Relaxed structures from a DFT study of HCl adsorbed on hydroxylated hexagonal La2O3(0001), with 10.0 OH per nm²

They can include metastable forms and reference structures, such as a clean host or a free molecule. Learned potentials proposed many of the starting structures, and made any amorphous part.

A slab (ClH13La36O60), relaxed in r2SCAN+rVV10 with the first 45 atoms held:
110
Lattice="11.7859 0 0 -5.893 10.2069 0 0 0 29" pbc="T T F"
O 1.963 1.134 5
O 5.891 1.134 5
O 9.82 1.134 5
O -0.001 4.536 5
O 3.927 4.536 5
O 7.856 4.536 5
O -1.966 7.938 5
O 1.963 7.938 5
O 5.891 7.938 5
La -0.001 2.267 5.603
La 3.928 2.267 5.603
La 7.856 2.267 5.603
La -1.965 5.67 5.603
La 1.963 5.67 5.603
La 5.892 5.67 5.603
La -3.93 9.072 5.603
La -0.001 9.072 5.603
La 3.928 9.072 5.603
O 3.926 0 7.106
O 7.855 0 7.106
O 11.784 0 7.106
O 1.962 3.402 7.106
O 5.891 3.402 7.106
O 9.82 3.402 7.106
O -0.002 6.805 7.106
O 3.926 6.805 7.106
O 7.855 6.805 7.106
La 1.96 1.131 8.585
La 5.888 1.131 8.585
La 9.817 1.131 8.585
La -0.005 4.533 8.585
La 3.924 4.533 8.585
La 7.853 4.533 8.585
La -1.969 7.936 8.585
La 1.96 7.936 8.585
La 5.888 7.936 8.585
O -0.004 2.265 9.241
O 3.924 2.265 9.241
O 7.853 2.265 9.241
O -1.968 5.668 9.241
O 1.96 5.668 9.241
O 5.889 5.668 9.241
O -3.933 9.07 9.241
O -0.004 9.07 9.241
O 3.924 9.07 9.241
O 5.9 1.046 11.003
O 9.885 1.163 11.046
O 5.891 7.944 10.968
O 1.887 1.196 11.051
O 3.989 4.576 11.075
O 7.808 4.572 11.1
O -1.942 7.889 11.105
O 1.914 7.868 11.153
O -0.018 4.567 11.298
La -0.019 9.069 11.645
La 3.937 2.219 11.685
La 7.863 2.219 11.694
La 5.896 5.78 11.715
La -3.959 9.119 11.729
La 3.957 9.089 11.741
La -0.02 2.246 11.799
La 2.054 5.608 11.775
La -2.076 5.655 11.809
O 5.908 2.751 13.202
O 5.861 9.864 13.249
O -4.02 7.296 13.291
O 8.155 0.125 13.408
O 3.645 0.228 13.387
O 9.18 3.151 13.413
O 2.651 3.256 13.373
O 4.014 7.25 13.36
H 5.9 3.648 13.62
O -0.054 8.606 13.959
O 5.894 5.204 14.138
O -1.784 5.766 14.209
O 1.723 5.767 14.182
O 0.01 2.367 14.308
La 5.955 7.893 14.647
La 5.897 0.737 14.754
La 9.756 1.327 14.79
La 2.075 1.403 14.79
La 1.986 7.978 14.802
La 3.761 4.628 14.904
La 7.989 4.578 14.998
La -2.077 7.961 14.99
La -0.027 4.61 15.224
O 4.242 2.271 15.726
O 7.549 2.267 15.7
O -4.209 9.462 15.843
O 4.144 9.229 16.022
O 7.865 6.711 16.241
O -0.006 6.875 16.267
O -1.854 3.477 16.417
O 1.882 3.583 16.372
O 1.569 9.742 16.428
O 3.936 6.773 16.534
O -1.224 9.68 16.512
H 4.557 2.566 16.594
H 4.091 7.78 16.594
H 3.379 9.496 16.575
H 7.527 2.124 16.653
H -4.15 9.083 16.726
H 4.091 0.025 17.045
H 0.827 9.591 17.03
H 7.526 6.463 17.109
H -0.023 7.27 17.143
H 4.465 6.288 17.201
H 9.713 3.373 17.346
H 2.196 3.461 17.272
Cl 5.707 4.511 17.422

A slab (ClH13La36O60), relaxed in r2SCAN+rVV10 with the first 45 atoms held:
110
Lattice="11.7859 0 0 -5.893 10.2069 0 0 0 29" pbc="T T F"
O 1.963 1.134 5
O 5.891 1.134 5
O 9.82 1.134 5
O -0.001 4.536 5
O 3.927 4.536 5
O 7.856 4.536 5
O -1.966 7.938 5
O 1.963 7.938 5
O 5.891 7.938 5
La -0.001 2.267 5.603
La 3.928 2.267 5.603
La 7.856 2.267 5.603
La -1.965 5.67 5.603
La 1.963 5.67 5.603
La 5.892 5.67 5.603
La -3.93 9.072 5.603
La -0.001 9.072 5.603
La 3.928 9.072 5.603
O 3.926 0 7.106
O 7.855 0 7.106
O 11.784 0 7.106
O 1.962 3.402 7.106
O 5.891 3.402 7.106
O 9.82 3.402 7.106
O -0.002 6.805 7.106
O 3.926 6.805 7.106
O 7.855 6.805 7.106
La 1.96 1.131 8.585
La 5.888 1.131 8.585
La 9.817 1.131 8.585
La -0.005 4.533 8.585
La 3.924 4.533 8.585
La 7.853 4.533 8.585
La -1.969 7.936 8.585
La 1.96 7.936 8.585
La 5.888 7.936 8.585
O -0.004 2.265 9.241
O 3.924 2.265 9.241
O 7.853 2.265 9.241
O -1.968 5.668 9.241
O 1.96 5.668 9.241
O 5.889 5.668 9.241
O -3.933 9.07 9.241
O -0.004 9.07 9.241
O 3.924 9.07 9.241
O 5.884 1.043 11.029
O 1.895 1.165 11.036
O 9.884 1.171 11.046
O 5.884 7.934 10.959
O 3.978 4.573 11.092
O 7.78 4.574 11.075
O -1.917 7.887 11.124
O 1.936 7.908 11.14
O -0.001 4.559 11.255
La 3.904 2.223 11.667
La 7.866 2.229 11.687
La 2.045 5.639 11.743
La 5.889 5.781 11.73
La -3.973 9.084 11.745
La -0.005 9.065 11.662
La -0.005 2.24 11.807
La -2.063 5.628 11.753
La 3.997 9.109 11.752
O 5.858 2.823 13.188
O 5.999 9.878 13.198
O 2.497 3.2 13.319
O 9.223 3.281 13.309
O -4.051 7.171 13.301
O 4.042 7.261 13.311
O 3.666 0.194 13.424
O 8.104 0.279 13.465
H 5.877 3.696 13.667
O 0.03 8.704 14.034
O 1.73 5.825 14.122
O -1.672 5.888 14.114
O 5.855 5.2 14.241
O -0.06 2.361 14.34
La 5.876 0.827 14.668
La 1.964 1.334 14.737
La 5.899 7.809 14.737
La 8.074 4.702 14.827
La 9.685 1.443 14.887
La 3.687 4.606 14.855
La -2.017 8.016 14.938
La 2.1 7.97 14.895
La -0.012 4.64 15.153
O 4.193 2.291 15.705
O 7.429 2.417 15.725
O 4.15 9.337 15.667
O -4.156 9.413 15.867
O -1.952 3.786 16.328
O 3.874 6.561 16.256
O 7.907 6.688 16.281
O 0.048 6.888 16.261
O 1.847 3.545 16.367
H 4.118 9.486 16.624
O -1.153 9.707 16.584
H 4.124 2.309 16.664
H 7.668 2.301 16.656
H -4.117 8.973 16.721
O 1.34 9.652 16.708
H 0.363 9.642 16.977
H 9.724 3.324 17.171
H 7.973 6.507 17.223
H 3.867 6.75 17.198
H 0.027 7.187 17.174
H -1.782 10.151 17.156
H 1.895 3.492 17.325
H 1.895 10.197 17.31
Cl 9.398 1.157 17.971

A slab (ClH13La36O60), relaxed in r2SCAN+rVV10 with the first 45 atoms held:
110
Lattice="11.7859 0 0 -5.893 10.2069 0 0 0 29" pbc="T T F"
O 1.963 1.134 5
O 5.891 1.134 5
O 9.82 1.134 5
O -0.001 4.536 5
O 3.927 4.536 5
O 7.856 4.536 5
O -1.966 7.938 5
O 1.963 7.938 5
O 5.891 7.938 5
La -0.001 2.267 5.603
La 3.928 2.267 5.603
La 7.856 2.267 5.603
La -1.965 5.67 5.603
La 1.963 5.67 5.603
La 5.892 5.67 5.603
La -3.93 9.072 5.603
La -0.001 9.072 5.603
La 3.928 9.072 5.603
O 3.926 0 7.106
O 7.855 0 7.106
O 11.784 0 7.106
O 1.962 3.402 7.106
O 5.891 3.402 7.106
O 9.82 3.402 7.106
O -0.002 6.805 7.106
O 3.926 6.805 7.106
O 7.855 6.805 7.106
La 1.96 1.131 8.585
La 5.888 1.131 8.585
La 9.817 1.131 8.585
La -0.005 4.533 8.585
La 3.924 4.533 8.585
La 7.853 4.533 8.585
La -1.969 7.936 8.585
La 1.96 7.936 8.585
La 5.888 7.936 8.585
O -0.004 2.265 9.241
O 3.924 2.265 9.241
O 7.853 2.265 9.241
O -1.968 5.668 9.241
O 1.96 5.668 9.241
O 5.889 5.668 9.241
O -3.933 9.07 9.241
O -0.004 9.07 9.241
O 3.924 9.07 9.241
O 5.904 1.056 11.011
O 9.889 1.17 11.033
O 5.901 7.93 10.958
O 1.878 1.161 11.063
O 3.992 4.575 11.07
O 7.809 4.563 11.102
O -1.949 7.91 11.117
O 1.899 7.885 11.142
O -0.02 4.556 11.256
La 3.915 2.224 11.693
La 7.873 2.216 11.672
La 2.049 5.615 11.742
La 5.896 5.772 11.726
La -0.019 9.082 11.651
La 3.97 9.088 11.742
La -0.013 2.249 11.811
La -2.062 5.665 11.764
La -3.988 9.092 11.756
O 5.912 2.806 13.198
O 2.567 3.271 13.331
O -4.054 7.152 13.252
O 4.001 7.214 13.308
O 5.803 9.81 13.25
O 8.185 0.151 13.406
O 3.724 0.304 13.401
O 9.252 3.156 13.371
H 5.876 3.675 13.677
O -0.013 8.69 13.998
O 1.647 5.827 14.106
O 5.879 5.2 14.249
O -1.71 5.812 14.152
O 0.015 2.336 14.345
La 5.869 0.815 14.72
La 5.957 7.789 14.708
La 2.072 1.409 14.84
La 9.728 1.35 14.791
La 8.069 4.634 14.846
La 2.031 7.975 14.793
La 3.683 4.7 14.874
La -1.984 7.969 15.017
La -0.007 4.598 15.186
O -4.019 9.269 15.57
O 4.264 2.404 15.727
O 7.466 2.381 15.721
O 3.941 6.873 16.137
O 7.917 6.547 16.288
O 0.05 6.904 16.269
O -1.898 3.519 16.37
O 1.953 3.821 16.384
O 2.426 9.848 16.409
H -4.073 9.453 16.522
O 5.033 9.729 16.48
O -1.083 9.78 16.49
H 4.13 2.33 16.679
H 7.668 2.259 16.653
H 4.104 9.673 16.828
H 3.919 6.967 17.093
H 5.635 10.178 17.112
H 1.908 3.286 17.187
H 7.845 6.738 17.226
H 0.052 7.249 17.167
H 1.891 9.926 17.205
H -1.667 10.158 17.157
H -1.971 3.46 17.327
Cl 1.541 1.046 17.843

A slab (ClH13La36O60), relaxed in r2SCAN+rVV10 with the first 45 atoms held:
110
Lattice="11.7859 0 0 -5.893 10.2069 0 0 0 29" pbc="T T F"
O 1.963 1.134 5
O 5.891 1.134 5
O 9.82 1.134 5
O -0.001 4.536 5
O 3.927 4.536 5
O 7.856 4.536 5
O -1.966 7.938 5
O 1.963 7.938 5
O 5.891 7.938 5
La -0.001 2.267 5.603
La 3.928 2.267 5.603
La 7.856 2.267 5.603
La -1.965 5.67 5.603
La 1.963 5.67 5.603
La 5.892 5.67 5.603
La -3.93 9.072 5.603
La -0.001 9.072 5.603
La 3.928 9.072 5.603
O 3.926 0 7.106
O 7.855 0 7.106
O 11.784 0 7.106
O 1.962 3.402 7.106
O 5.891 3.402 7.106
O 9.82 3.402 7.106
O -0.002 6.805 7.106
O 3.926 6.805 7.106
O 7.855 6.805 7.106
La 1.96 1.131 8.585
La 5.888 1.131 8.585
La 9.817 1.131 8.585
La -0.005 4.533 8.585
La 3.924 4.533 8.585
La 7.853 4.533 8.585
La -1.969 7.936 8.585
La 1.96 7.936 8.585
La 5.888 7.936 8.585
O -0.004 2.265 9.241
O 3.924 2.265 9.241
O 7.853 2.265 9.241
O -1.968 5.668 9.241
O 1.96 5.668 9.241
O 5.889 5.668 9.241
O -3.933 9.07 9.241
O -0.004 9.07 9.241
O 3.924 9.07 9.241
O 5.894 1.049 11.004
O 9.893 1.172 11.017
O 5.895 7.942 10.97
O 1.894 1.167 11.074
O 3.99 4.571 11.058
O 7.815 4.576 11.142
O 1.883 7.85 11.133
O -1.956 7.919 11.11
O -0.015 4.569 11.248
La 3.94 2.225 11.7
La 7.87 2.187 11.686
La -2.046 5.691 11.745
La 5.885 5.781 11.718
La -0.005 9.083 11.673
La 3.925 9.081 11.717
La -0.014 2.254 11.764
La 2.061 5.596 11.794
La -3.983 9.091 11.756
O 8.15 0.096 13.278
O 5.969 2.749 13.261
O -4.077 7.151 13.264
O 3.931 7.27 13.335
O 5.747 9.903 13.264
O 3.68 0.236 13.401
O 9.152 3.076 13.444
O 2.659 3.283 13.357
H 5.802 3.639 13.667
O -0.048 8.66 14.021
O 5.773 5.183 14.181
O -1.75 5.792 14.159
O 1.606 5.76 14.191
O 0.022 2.433 14.257
La 9.889 1.134 14.687
La 7.999 4.657 14.704
La 5.877 7.803 14.724
La 5.891 0.768 14.783
La 2.046 1.402 14.758
La 1.994 7.941 14.837
La 3.668 4.661 15.025
La -2.061 7.978 15.053
La -0.095 4.577 15.244
O 4.172 2.232 15.704
O -3.997 9.384 15.758
O 7.941 0 16.055
O 7.838 6.543 16.203
O 3.842 6.923 16.17
O 5.071 9.681 16.168
O 6.92 2.783 16.332
O 9.595 3.242 16.312
O -0.045 6.848 16.322
O 1.749 3.482 16.406
H -4.686 9.472 16.434
O -1.029 9.662 16.526
H 4.273 2.45 16.642
H 7.826 2.761 16.705
H 6.314 3.277 16.946
H 4.479 9.383 16.865
H 7.754 0.046 16.999
H 7.66 6.565 17.147
H 4.039 6.654 17.076
H -1.656 10.105 17.105
H -0.068 7.326 17.157
H 9.789 3.22 17.256
H 2.181 3.478 17.266
Cl 4.829 4.371 17.834

A slab (ClH13La36O60), relaxed in r2SCAN+rVV10 with the first 45 atoms held:
110
Lattice="11.7859 0 0 -5.893 10.2069 0 0 0 29" pbc="T T F"
O 1.963 1.134 5
O 5.891 1.134 5
O 9.82 1.134 5
O -0.001 4.536 5
O 3.927 4.536 5
O 7.856 4.536 5
O -1.966 7.938 5
O 1.963 7.938 5
O 5.891 7.938 5
La -0.001 2.267 5.603
La 3.928 2.267 5.603
La 7.856 2.267 5.603
La -1.965 5.67 5.603
La 1.963 5.67 5.603
La 5.892 5.67 5.603
La -3.93 9.072 5.603
La -0.001 9.072 5.603
La 3.928 9.072 5.603
O 3.926 0 7.106
O 7.855 0 7.106
O 11.784 0 7.106
O 1.962 3.402 7.106
O 5.891 3.402 7.106
O 9.82 3.402 7.106
O -0.002 6.805 7.106
O 3.926 6.805 7.106
O 7.855 6.805 7.106
La 1.96 1.131 8.585
La 5.888 1.131 8.585
La 9.817 1.131 8.585
La -0.005 4.533 8.585
La 3.924 4.533 8.585
La 7.853 4.533 8.585
La -1.969 7.936 8.585
La 1.96 7.936 8.585
La 5.888 7.936 8.585
O -0.004 2.265 9.241
O 3.924 2.265 9.241
O 7.853 2.265 9.241
O -1.968 5.668 9.241
O 1.96 5.668 9.241
O 5.889 5.668 9.241
O -3.933 9.07 9.241
O -0.004 9.07 9.241
O 3.924 9.07 9.241
O 5.878 1.048 11.009
O 1.891 1.157 11.036
O 9.889 1.184 11.046
O 5.885 7.937 10.962
O 3.973 4.567 11.113
O 7.778 4.574 11.081
O -1.911 7.876 11.126
O 1.944 7.906 11.13
O -0.003 4.559 11.252
La 3.904 2.209 11.677
La 7.848 2.22 11.688
La 2.04 5.644 11.748
La 5.885 5.786 11.735
La -3.962 9.075 11.742
La 0.004 9.074 11.661
La 3.989 9.117 11.748
La 0.002 2.248 11.802
La -2.064 5.627 11.75
O 5.833 2.765 13.22
O 6.04 9.88 13.24
O 2.469 3.163 13.319
O 9.167 3.266 13.347
O -4.035 7.148 13.314
O 4.052 7.294 13.316
O 3.625 0.112 13.413
O 8.145 0.255 13.395
H 5.886 3.643 13.677
O 0.052 8.669 13.995
O 1.747 5.791 14.134
O -1.657 5.855 14.124
O 5.853 5.189 14.227
O -0.11 2.368 14.347
La 1.907 1.272 14.697
La 5.895 7.822 14.75
La 5.894 0.769 14.782
La 3.691 4.554 14.845
La 8.067 4.734 14.822
La 9.615 1.427 14.866
La -2.012 8.023 14.878
La 2.116 7.986 14.894
La 0.006 4.636 15.175
O 4.138 2.216 15.716
O 7.391 2.516 15.731
O 4.351 9.45 15.782
O -4.088 9.391 15.89
O 3.916 6.589 16.21
O -3.845 6.673 16.324
O 0.148 6.871 16.306
O 1.871 3.545 16.401
O -1.911 3.638 16.396
O 1.696 9.926 16.391
H 3.895 2.273 16.645
H 3.855 9.386 16.607
O -1.111 9.601 16.563
H 7.503 2.256 16.652
H -4.066 8.873 16.701
H -0.064 7.466 17.033
H 0.984 9.762 17.025
H -1.84 10.039 17.011
H 3.814 6.656 17.163
H 9.651 3.626 17.33
H -3.777 6.559 17.276
H 1.883 3.637 17.358
Cl 1.671 6.07 18.893
H 2.183 5.894 20.056

A slab (ClH13La36O60), relaxed in r2SCAN+rVV10 with the first 45 atoms held:
110
Lattice="11.7859 0 0 -5.893 10.2069 0 0 0 29" pbc="T T F"
O 1.963 1.134 5
O 5.891 1.134 5
O 9.82 1.134 5
O -0.001 4.536 5
O 3.927 4.536 5
O 7.856 4.536 5
O -1.966 7.938 5
O 1.963 7.938 5
O 5.891 7.938 5
La -0.001 2.267 5.603
La 3.928 2.267 5.603
La 7.856 2.267 5.603
La -1.965 5.67 5.603
La 1.963 5.67 5.603
La 5.892 5.67 5.603
La -3.93 9.072 5.603
La -0.001 9.072 5.603
La 3.928 9.072 5.603
O 3.926 0 7.106
O 7.855 0 7.106
O 11.784 0 7.106
O 1.962 3.402 7.106
O 5.891 3.402 7.106
O 9.82 3.402 7.106
O -0.002 6.805 7.106
O 3.926 6.805 7.106
O 7.855 6.805 7.106
La 1.96 1.131 8.585
La 5.888 1.131 8.585
La 9.817 1.131 8.585
La -0.005 4.533 8.585
La 3.924 4.533 8.585
La 7.853 4.533 8.585
La -1.969 7.936 8.585
La 1.96 7.936 8.585
La 5.888 7.936 8.585
O -0.004 2.265 9.241
O 3.924 2.265 9.241
O 7.853 2.265 9.241
O -1.968 5.668 9.241
O 1.96 5.668 9.241
O 5.889 5.668 9.241
O -3.933 9.07 9.241
O -0.004 9.07 9.241
O 3.924 9.07 9.241
O 5.886 7.941 10.937
O 5.876 1.04 11.005
O 1.906 1.175 11.03
O 9.871 1.203 11.038
O 3.97 4.559 11.091
O 7.778 4.568 11.064
O 1.942 7.897 11.145
O -1.899 7.87 11.158
O 0.004 4.563 11.378
La 3.913 2.224 11.691
La 7.837 2.233 11.704
La 5.883 5.786 11.72
La -3.971 9.093 11.694
La 0.015 9.068 11.67
La 3.998 9.136 11.71
La -0.004 2.213 11.807
La -2.088 5.614 11.792
La 2.073 5.638 11.802
O 6.043 9.886 13.146
O 5.827 2.68 13.228
O -4.027 7.16 13.251
O 4.051 7.327 13.257
O 3.64 0.088 13.436
O 8.114 0.236 13.405
O 2.531 3.188 13.396
O 9.124 3.319 13.389
H 5.877 3.573 13.65
O 0.05 8.575 14.043
O 5.831 5.169 14.126
O 1.787 5.796 14.224
O -1.678 5.884 14.218
O -0.13 2.338 14.314
La 1.928 1.31 14.745
La 5.901 7.857 14.685
La -2.158 8.072 14.721
La 5.901 0.701 14.8
La 2.224 8.021 14.802
La 9.542 1.455 14.937
La 7.99 4.742 14.935
La 0.002 4.539 15.036
La 3.77 4.534 15.027
O 7.382 2.47 15.688
O 4.498 9.54 15.732
O 4.121 2.068 15.809
O -4.069 9.425 15.849
O 3.913 6.757 16.157
O 7.846 6.81 16.262
O 1.831 9.935 16.297
O 1.776 3.555 16.397
O -1.883 3.661 16.387
H 7.063 2.686 16.577
H -4.057 8.804 16.588
O -0.983 9.28 16.588
H 4.055 9.333 16.562
H 4.309 2.302 16.727
O 0.366 7.081 16.676
H -0.154 7.954 16.8
H 4.276 6.524 17.021
H 7.525 6.474 17.109
H 1.335 9.886 17.119
H 1.99 3.346 17.31
H 9.66 3.608 17.315
H -1.589 9.595 17.265
Cl 5.742 4.461 17.446
H 0.706 6.845 17.544

A slab (ClH13La36O60), relaxed in r2SCAN+rVV10 with the first 45 atoms held:
110
Lattice="11.7859 0 0 -5.893 10.2069 0 0 0 29" pbc="T T F"
O 1.963 1.134 5
O 5.891 1.134 5
O 9.82 1.134 5
O -0.001 4.536 5
O 3.927 4.536 5
O 7.856 4.536 5
O -1.966 7.938 5
O 1.963 7.938 5
O 5.891 7.938 5
La -0.001 2.267 5.603
La 3.928 2.267 5.603
La 7.856 2.267 5.603
La -1.965 5.67 5.603
La 1.963 5.67 5.603
La 5.892 5.67 5.603
La -3.93 9.072 5.603
La -0.001 9.072 5.603
La 3.928 9.072 5.603
O 3.926 0 7.106
O 7.855 0 7.106
O 11.784 0 7.106
O 1.962 3.402 7.106
O 5.891 3.402 7.106
O 9.82 3.402 7.106
O -0.002 6.805 7.106
O 3.926 6.805 7.106
O 7.855 6.805 7.106
La 1.96 1.131 8.585
La 5.888 1.131 8.585
La 9.817 1.131 8.585
La -0.005 4.533 8.585
La 3.924 4.533 8.585
La 7.853 4.533 8.585
La -1.969 7.936 8.585
La 1.96 7.936 8.585
La 5.888 7.936 8.585
O -0.004 2.265 9.241
O 3.924 2.265 9.241
O 7.853 2.265 9.241
O -1.968 5.668 9.241
O 1.96 5.668 9.241
O 5.889 5.668 9.241
O -3.933 9.07 9.241
O -0.004 9.07 9.241
O 3.924 9.07 9.241
O 5.889 1.025 11.03
O 1.898 1.182 11.045
O 5.888 7.953 10.96
O 9.878 1.185 11.059
O 3.988 4.576 11.075
O 7.796 4.574 11.078
O -1.936 7.877 11.123
O 1.929 7.876 11.128
O -0.014 4.578 11.301
La -0.003 9.033 11.648
La 3.924 2.231 11.669
La 7.847 2.229 11.675
La 5.892 5.795 11.72
La -3.972 9.1 11.748
La 3.968 9.1 11.744
La 0.003 2.251 11.78
La -2.087 5.638 11.811
La 2.068 5.622 11.793
O 5.889 2.769 13.212
O 5.891 9.898 13.238
O -4.031 7.267 13.298
O 4.017 7.263 13.306
O 3.674 0.208 13.402
O 8.099 0.168 13.429
O 2.619 3.225 13.357
O 9.098 3.214 13.405
H 5.888 3.688 13.6
O -0.008 8.582 14.004
O 5.893 5.184 14.131
O -1.784 5.763 14.227
O 1.745 5.772 14.193
O -0.011 2.42 14.272
La 5.845 0.724 14.585
La 5.895 7.843 14.719
La 2.016 1.379 14.753
La 9.755 1.363 14.753
La 2.088 7.925 14.908
La 3.783 4.574 14.959
La 7.987 4.567 14.991
La -2.071 7.941 14.979
La -0.009 4.622 15.232
O 4.214 2.173 15.733
O -4.163 9.434 15.844
O 4.154 9.416 15.827
O 7.557 1.908 15.924
O 3.906 6.675 16.224
O 7.864 6.696 16.244
O 0.015 6.857 16.306
O -1.903 3.482 16.362
O 1.848 3.497 16.378
O -1.128 9.653 16.531
H 4.571 2.45 16.589
H 7.199 2.41 16.674
H -4.101 9.047 16.723
H 4.024 9.071 16.716
H 7.561 0.21 16.863
O 1.373 9.487 16.865
H 4.221 0.061 17.029
H 0.36 9.522 16.953
H 7.557 6.412 17.113
H 4.155 6.455 17.128
H 0.018 7.178 17.212
H 2.158 3.338 17.273
H 9.604 3.297 17.263
Cl 5.958 4.247 17.355
